Relaxed crystal structures

Co2Sb2O5 (Pbam), relaxed in r2SCAN+U+rVV10:
{"group": "Pbam", "cell": {"a": 5.01, "b": 14.697, "c": 3.355}, "sites": [["Co", "4g", 0.2284, 0.3042, 0], ["Sb", "4h", 0.2177, 0.0825, 0.5], ["O", "2a", 0, 0, 0], ["O", "4g", 0.1648, 0.673, 0], ["O", "4h", 0.1121, 0.8455, 0.5]]}

Co2Sb2O5 (P41212), relaxed in r2SCAN+U+rVV10:
{"group": "P4_12_12", "cell": {"a": 5.04, "c": 18.765}, "sites": [["Co", "8b", 0.0035, 0.0462, 0.122], ["Sb", "8b", 0.543, -0.0018, -0.0029], ["O", "4a", 0.2475, 0.2475, 0], ["O", "8b", 0.7862, 0.3454, 0.0769], ["O", "8b", 0.2003, 0.7392, 0.0783]]}

Co2Sb2O5 (Pmn21), relaxed in r2SCAN+U+rVV10:
{"group": "Pmn2_1", "cell": {"a": 9.592, "b": 5.079, "c": 5.108}, "sites": [["Co", "4b", 0.2479, 0.7554, 0.02], ["Sb", "2a", 0, 0.3224, 0.0593], ["Sb", "2a", 0, 0.7887, 0.589], ["O", "2a", 0, 0.9989, 0.2674], ["O", "4b", 0.1591, 0.4878, 0.2642], ["O", "4b", 0.1546, -0.002, 0.7596]]}

Co2Sb2O5 (C2/c), relaxed in r2SCAN+U+rVV10:
{"group": "C2/c", "cell": {"a": 12.52, "b": 5.234, "c": 9.713, "beta": 97}, "sites": [["Co", "8f", 0.2436, 0.3209, 0.143], ["Sb", "8f", 0.4156, 0.7849, 0.093], ["O", "4e", 0.5, 0.9582, 0.25], ["O", "8f", 0.3153, 0.6352, 0.2114], ["O", "8f", 0.3336, 0.092, 0.0408]]}

Co2Sb2O5 (P-1), relaxed in r2SCAN+U+rVV10:
{"group": "P-1", "cell": {"a": 5.236, "b": 7.827, "c": 7.56, "alpha": 104.35, "beta": 84.2, "gamma": 70.48}, "sites": [["Co", "2i", 0.398, 0.2054, 0.0381], ["Co", "2i", 0.8001, 0.3788, -0.0104], ["Sb", "2i", 0.9225, 0.1029, 0.3012], ["Sb", "2i", 0.7394, 0.6894, 0.3323], ["O", "2i", 0.8689, 0.8503, 0.1956], ["O", "2i", 0.2823, 0.0374, 0.1551], ["O", "2i", 0.6888, 0.2562, 0.173], ["O", "2i", 0.5197, 0.649, 0.1441], ["O", "2i", 0.057, 0.4715, 0.174]]}

Co2Sb2O5 (C2/c), relaxed in r2SCAN+U+rVV10:
{"group": "C2/c", "cell": {"a": 11.264, "b": 4.932, "c": 9.282, "beta": 112.4}, "sites": [["Co", "8f", 0.1184, 0.012, 0.1736], ["Sb", "8f", 0.8658, 0.4856, 0.0569], ["O", "4e", 0, 0.2899, 0.25], ["O", "8f", 0.9737, 0.7778, 0.0435], ["O", "8f", 0.7831, 0.7073, 0.1773]]}

Co2Sb2O5 (P21/c), relaxed in r2SCAN+U+rVV10:
{"group": "P2_1/c", "cell": {"a": 9.986, "b": 14.125, "c": 7.103, "beta": 108.11}, "sites": [["Co", "4e", 0.2309, -0.0006, 0.1104], ["Co", "4e", 0.2609, 0.0024, 0.6292], ["Co", "4e", 0.2586, 0.257, 0.1102], ["Co", "4e", 0.2546, 0.7458, 0.1193], ["Sb", "4e", 0.004, 0.866, 0.7518], ["Sb", "4e", 0.0031, 0.1361, 0.7526], ["Sb", "4e", 0.4998, 0.8761, 0.981], ["Sb", "4e", 0.4923, 0.1218, 0.4681], ["O", "4e", 0.9567, 0.0007, 0.7584], ["O", "4e", 0.5337, 0.8739, 0.268], ["O", "4e", 0.1466, 0.8683, 0.031], ["O", "4e", 0.1524, 0.1315, 0.0184], ["O", "4e", 0.1528, 0.8797, 0.6121], ["O", "4e", 0.1521, 0.1209, 0.6178], ["O", "4e", 0.3556, 0.9803, 0.9273], ["O", "4e", 0.3452, 0.0172, 0.3994], ["O", "4e", 0.3416, 0.221, 0.3918], ["O", "4e", 0.3555, 0.7652, 0.9149]]}

Co2Sb2O5 (I41/a), relaxed in r2SCAN+U+rVV10:
{"group": "I4_1/a", "origin": 2, "cell": {"a": 7.213, "c": 18.983}, "sites": [["Co", "4a", 0, 0.25, 0.125], ["Co", "4b", 0, 0.25, 0.625], ["Co", "8e", 0, 0.25, 0.883], ["Sb", "16f", 0.2685, 0.0069, 0.0089], ["O", "8c", 0, 0, 0], ["O", "16f", 0.2556, 0.2027, 0.0824], ["O", "16f", 0.2556, 0.7976, 0.0786]]}

Co2Sb2O5 (P21/c), relaxed in r2SCAN+U+rVV10:
{"group": "P2_1/c", "cell": {"a": 5.676, "b": 5.103, "c": 9.271, "beta": 87.95}, "sites": [["Co", "4e", 1.0095, 0.1951, 0.1207], ["Sb", "4e", 0.3887, 0.7468, 0.1408], ["O", "2d", 0.5, 0.5, 0], ["O", "4e", 0.0887, 0.5497, 0.1838], ["O", "4e", 0.236, 0.9731, 0.0023]]}

Co2Sb2O5 (P1), relaxed in r2SCAN+U+rVV10:
{"group": "P1", "cell": {"a": 5.188, "b": 5.193, "c": 36.129, "alpha": 91.28, "beta": 87.43, "gamma": 120.2}, "sites": [["Co", "1a", 0.3333, 0, 0.0348], ["Co", "1a", -0.0044, 0.3319, 0.0349], ["Co", "1a", 0.6652, 0.6708, 0.0349], ["Co", "1a", -0.0122, -0.0014, 0.1033], ["Co", "1a", 0.2969, 0.6532, 0.1031], ["Co", "1a", 0.6423, 0.3443, 0.1034], ["Co", "1a", 0.6872, 0.0017, 0.9663], ["Co", "1a", 0.0191, 0.6725, 0.9664], ["Co", "1a", 0.3568, 0.3405, 0.9663], ["Co", "1a", 0.0556, 0.019, 0.8981], ["Co", "1a", 0.3643, 0.6738, 0.898], ["Co", "1a", 0.7103, 0.3284, 0.8978], ["Sb", "1a", 0.6209, -0.0028, 0.1685], ["Sb", "1a", 0.73, 0.6754, 0.8328], ["Sb", "1a", 0.27, 0.3448, 0.2342], ["Sb", "1a", 0.9297, 0.6657, 0.2867], ["Sb", "1a", 0.5425, -0.0057, 0.3542], ["Sb", "1a", 0.2039, 0.3153, 0.4067], ["Sb", "1a", 0.8536, 0.6842, 0.4742], ["Sb", "1a", 0.5155, 0.0055, 0.5267], ["Sb", "1a", 0.1264, 0.3352, 0.5942], ["Sb", "1a", 0.7886, 0.657, 0.6467], ["Sb", "1a", 0.4394, 0.024, 0.7142], ["Sb", "1a", 0.1015, 0.3475, 0.7667], ["O", "1a", 0.0114, 0.0037, 0.0005], ["O", "1a", 0.3411, 0.6687, 0.0007], ["O", "1a", 0.6761, 0.3362, 0.0006], ["O", "1a", 0.6532, -0.0021, 0.0684], ["O", "1a", -0.0137, 0.665, 0.0694], ["O", "1a", 0.319, 0.3316, 0.0694], ["O", "1a", 0.323, -0.0021, 0.1364], ["O", "1a", 0.94, 0.3068, 0.1366], ["O", "1a", 0.6311, 0.6893, 0.1364], ["O", "1a", 0.3661, 0.0074, 0.9318], ["O", "1a", 0.0331, 0.3408, 0.9318], ["O", "1a", 0.6997, 0.6746, 0.9328], ["O", "1a", 0.7205, 0.9826, 0.8649], ["O", "1a", 1.029, 0.6744, 0.8645], ["O", "1a", 0.4114, 0.3654, 0.8648], ["O", "1a", 1.0814, 0.0891, 0.2779], ["O", "1a", 0.692, 0.4913, 0.2426], ["O", "1a", 0.2781, 0.681, 0.261], ["O", "1a", 0.194, -0.0234, 0.3802], ["O", "1a", 0.3984, 0.5726, 0.3633], ["O", "1a", 0.7845, 0.1753, 0.3977], ["O", "1a", 0.8636, 0.0232, 0.5005], ["O", "1a", 0.6592, 0.4273, 0.5176], ["O", "1a", 0.273, 0.8245, 0.4832], ["O", "1a", -0.017, -0.0866, 0.6033], ["O", "1a", 0.3693, 0.5163, 0.6376], ["O", "1a", 0.7786, 0.3175, 0.6205], ["O", "1a", 0.8608, 0.1731, 0.7228], ["O", "1a", 0.447, 0.3631, 0.7402], ["O", "1a", 0.2524, 0.7718, 0.7582]]}

Co2Sb2O5 (Pbam), relaxed in r2SCAN+U+rVV10:
{"group": "Pbam", "cell": {"a": 4.867, "b": 14.749, "c": 7.071}, "sites": [["Co", "8i", 0.2399, 0.3064, 0.2481], ["Sb", "4g", 0.2307, 0.0919, 0], ["Sb", "4h", 0.2096, 0.0803, 0.5], ["O", "4e", 0, 0, 0.3118], ["O", "4g", 0.1426, 0.8583, 0], ["O", "4h", 0.0939, 0.8298, 0.5], ["O", "8i", 0.1639, 0.6757, 0.2132]]}

Co2Sb2O5 (C2/m), relaxed in r2SCAN+U+rVV10:
{"group": "C2/m", "cell": {"a": 9.845, "b": 7.049, "c": 15.728, "beta": 108.54}, "sites": [["Co", "8j", 0.2739, 0.2492, 0.3076], ["Co", "8j", 0.4681, 0.2439, 0.1986], ["Sb", "4i", 0.1571, 0, 0.0994], ["Sb", "4i", 0.643, 0, 0.0775], ["Sb", "4i", 0.5683, 0, 0.4088], ["Sb", "4i", 0.066, 0, 0.4218], ["O", "4g", 0, 0.3075, 0], ["O", "4h", 0, 0.1909, 0.5], ["O", "4i", 1.0133, 0, 0.1616], ["O", "4i", 0.5288, 0, 0.1597], ["O", "4i", 0.3602, 0, 0.3545], ["O", "4i", 0.8712, 0, 0.3331], ["O", "8j", 0.2594, 0.2136, 0.1788], ["O", "8j", 0.5855, 0.2144, 0.3279]]}

Co2Sb2O5 (Pnnm), relaxed in r2SCAN+U+rVV10:
{"group": "Pnnm", "cell": {"a": 4.875, "b": 15.106, "c": 7.046}, "sites": [["Co", "8h", 0.7386, 0.1952, 0.2549], ["Sb", "4g", 0.2276, 0.0977, 0], ["Sb", "4g", 0.2078, 0.0768, 0.5], ["O", "4e", 0, 0, 0.308], ["O", "4g", 0.8637, 0.1534, 0], ["O", "4g", 0.8958, 0.1596, 0.5], ["O", "8h", 0.337, 0.1766, 0.218]]}

Co2Sb2O5 (P21/c), relaxed in r2SCAN+U+rVV10:
{"group": "P2_1/c", "cell": {"a": 5.042, "b": 5.033, "c": 9.413, "beta": 92.66}, "sites": [["Co", "4e", 0.2453, 0.2252, 0.7496], ["Sb", "4e", 0.2732, 0.728, 0.994], ["O", "2a", 0, 0, 0], ["O", "4e", 0.0603, 0.5241, 0.8445], ["O", "4e", 0.4644, 0.5713, 0.3452]]}

Co2Sb2O5 (P21/c), relaxed in r2SCAN+U+rVV10:
{"group": "P2_1/n", "cell": {"a": 5.159, "b": 4.574, "c": 22.488, "beta": 88.92}, "sites": [["Co", "4e", 0.7451, 0.4208, 0.7946], ["Co", "4e", 0.2476, -0.084, 0.7934], ["Sb", "4e", -0.016, 0.1873, 0.9232], ["Sb", "4e", 0.5029, 0.689, 0.9251], ["O", "4e", -0.0022, 0.6682, 0.7498], ["O", "4e", 0.0001, 0.1717, 0.8373], ["O", "4e", 0.4845, 0.663, 0.8392], ["O", "4e", 0.606, 0.1121, 0.9279], ["O", "4e", 0.88, 0.6095, 0.9257]]}

Co2Sb2O5 (P21/c), relaxed in r2SCAN+U+rVV10:
{"group": "P2_1/c", "cell": {"a": 5.165, "b": 4.594, "c": 22.146, "beta": 89.08}, "sites": [["Co", "4e", 0.4955, 0.2262, 0.7946], ["Co", "4e", 0.9983, 0.7201, 0.794], ["Sb", "4e", 0.7417, 0.9875, 0.9251], ["Sb", "4e", 0.2568, 0.4894, 0.9278], ["O", "4e", 0.749, 0.4729, 0.7497], ["O", "4e", 0.7475, 0.9743, 0.8377], ["O", "4e", 0.2391, 0.4703, 0.8403], ["O", "4e", 0.3656, 0.9082, 0.9331], ["O", "4e", 0.633, 0.4059, 0.9291]]}

Co2Sb2O5 (P-1), relaxed in r2SCAN+U+rVV10:
{"group": "P-1", "cell": {"a": 5.595, "b": 13.765, "c": 14.821, "alpha": 104.56, "beta": 90.13, "gamma": 90.52}, "sites": [["Co", "2i", 0.1165, 0.325, 0.0885], ["Co", "2i", 0.117, 0.0853, 0.3241], ["Co", "2i", 0.2282, 0.8018, 0.7974], ["Co", "2i", 0.2509, 0.0434, 0.5398], ["Co", "2i", 0.2511, 0.5463, 0.0397], ["Co", "2i", 0.2751, 0.302, 0.2951], ["Co", "2i", 0.3782, 0.8198, 0.5899], ["Co", "2i", 0.3833, 0.5843, 0.8285], ["Sb", "2i", 0.1331, 0.527, 0.2812], ["Sb", "2i", 0.1509, 0.2934, 0.5167], ["Sb", "2i", 0.2415, 0.3584, 0.8686], ["Sb", "2i", 0.2443, 0.0762, 0.1034], ["Sb", "2i", 0.2476, 0.5844, 0.5957], ["Sb", "2i", 0.2487, 0.8577, 0.3702], ["Sb", "2i", 0.3632, 0.033, 0.7787], ["Sb", "2i", 0.3741, 0.7951, 0.0116], ["O", "2i", 0.0629, 0.5611, 0.1612], ["O", "2i", 0.0743, 0.1757, 0.5609], ["O", "2i", 0.0807, 0.3963, 0.9914], ["O", "2i", 0.0907, 0.9903, 0.4045], ["O", "2i", 0.1006, 0.4099, 0.3857], ["O", "2i", 0.1257, 0.1823, 0.2104], ["O", "2i", 0.1832, 0.6995, 0.5246], ["O", "2i", 0.2031, 0.5171, 0.7169], ["O", "2i", 0.2264, 0.7122, 0.8921], ["O", "2i", 0.232, 0.9021, 0.7057], ["O", "2i", 0.2744, 0.2121, 0.3961], ["O", "2i", 0.2748, 0.397, 0.2064], ["O", "2i", 0.2969, 0.0035, 0.2152], ["O", "2i", 0.3011, 0.2027, 0.0384], ["O", "2i", 0.3704, 0.7025, 0.6913], ["O", "2i", 0.4062, 0.9124, 0.8848], ["O", "2i", 0.4067, 0.897, 0.4943], ["O", "2i", 0.4144, 0.489, 0.9055], ["O", "2i", 0.4345, 0.0706, 0.662], ["O", "2i", 0.4463, 0.676, 0.0554]]}

Zn2Sb2O5 (P21/c), no spin, relaxed in r2SCAN+U+rVV10:
{"group": "P2_1/c", "cell": {"a": 13.846, "b": 5.557, "c": 17.397, "beta": 124.45}, "sites": [["Zn", "4e", 0.0041, 0.2489, 0.4589], ["Zn", "4e", 0.2538, 0.1194, 0.6715], ["Zn", "4e", 0.2625, 0.621, 0.5861], ["Zn", "4e", 0.4948, 0.7284, 0.295], ["Sb", "4e", 0.0124, 0.7465, 0.3687], ["Sb", "4e", 0.2491, 0.6368, 0.7782], ["Sb", "4e", 0.2794, 0.1393, 0.4862], ["Sb", "4e", 0.4813, 0.2492, 0.3996], ["O", "4e", 0.0832, 0.0884, 0.5953], ["O", "4e", 0.0951, 0.5645, 0.6627], ["O", "4e", 0.0951, 0.5859, 0.4918], ["O", "4e", 0.1184, 0.0641, 0.4418], ["O", "4e", 0.296, 0.201, 0.283], ["O", "4e", 0.3027, 0.7253, 0.2024], ["O", "4e", 0.3146, 0.2234, 0.1056], ["O", "4e", 0.3305, 0.6917, 0.0322], ["O", "4e", 0.4761, 0.6012, 0.8842], ["O", "4e", 0.4924, 0.123, 0.7991]]}

Zn2Sb2O5 (Pbam), no spin, relaxed in r2SCAN+U+rVV10:
{"group": "Pbam", "cell": {"a": 4.883, "b": 14.656, "c": 7.031}, "sites": [["Zn", "8i", 0.2382, 0.3094, 0.249], ["Sb", "4g", 0.2328, 0.0928, 0], ["Sb", "4h", 0.2092, 0.0807, 0.5], ["O", "4e", 0, 0, 0.3101], ["O", "4g", 0.1393, 0.8572, 0], ["O", "4h", 0.0996, 0.8307, 0.5], ["O", "8i", 0.1628, 0.6767, 0.2153]]}
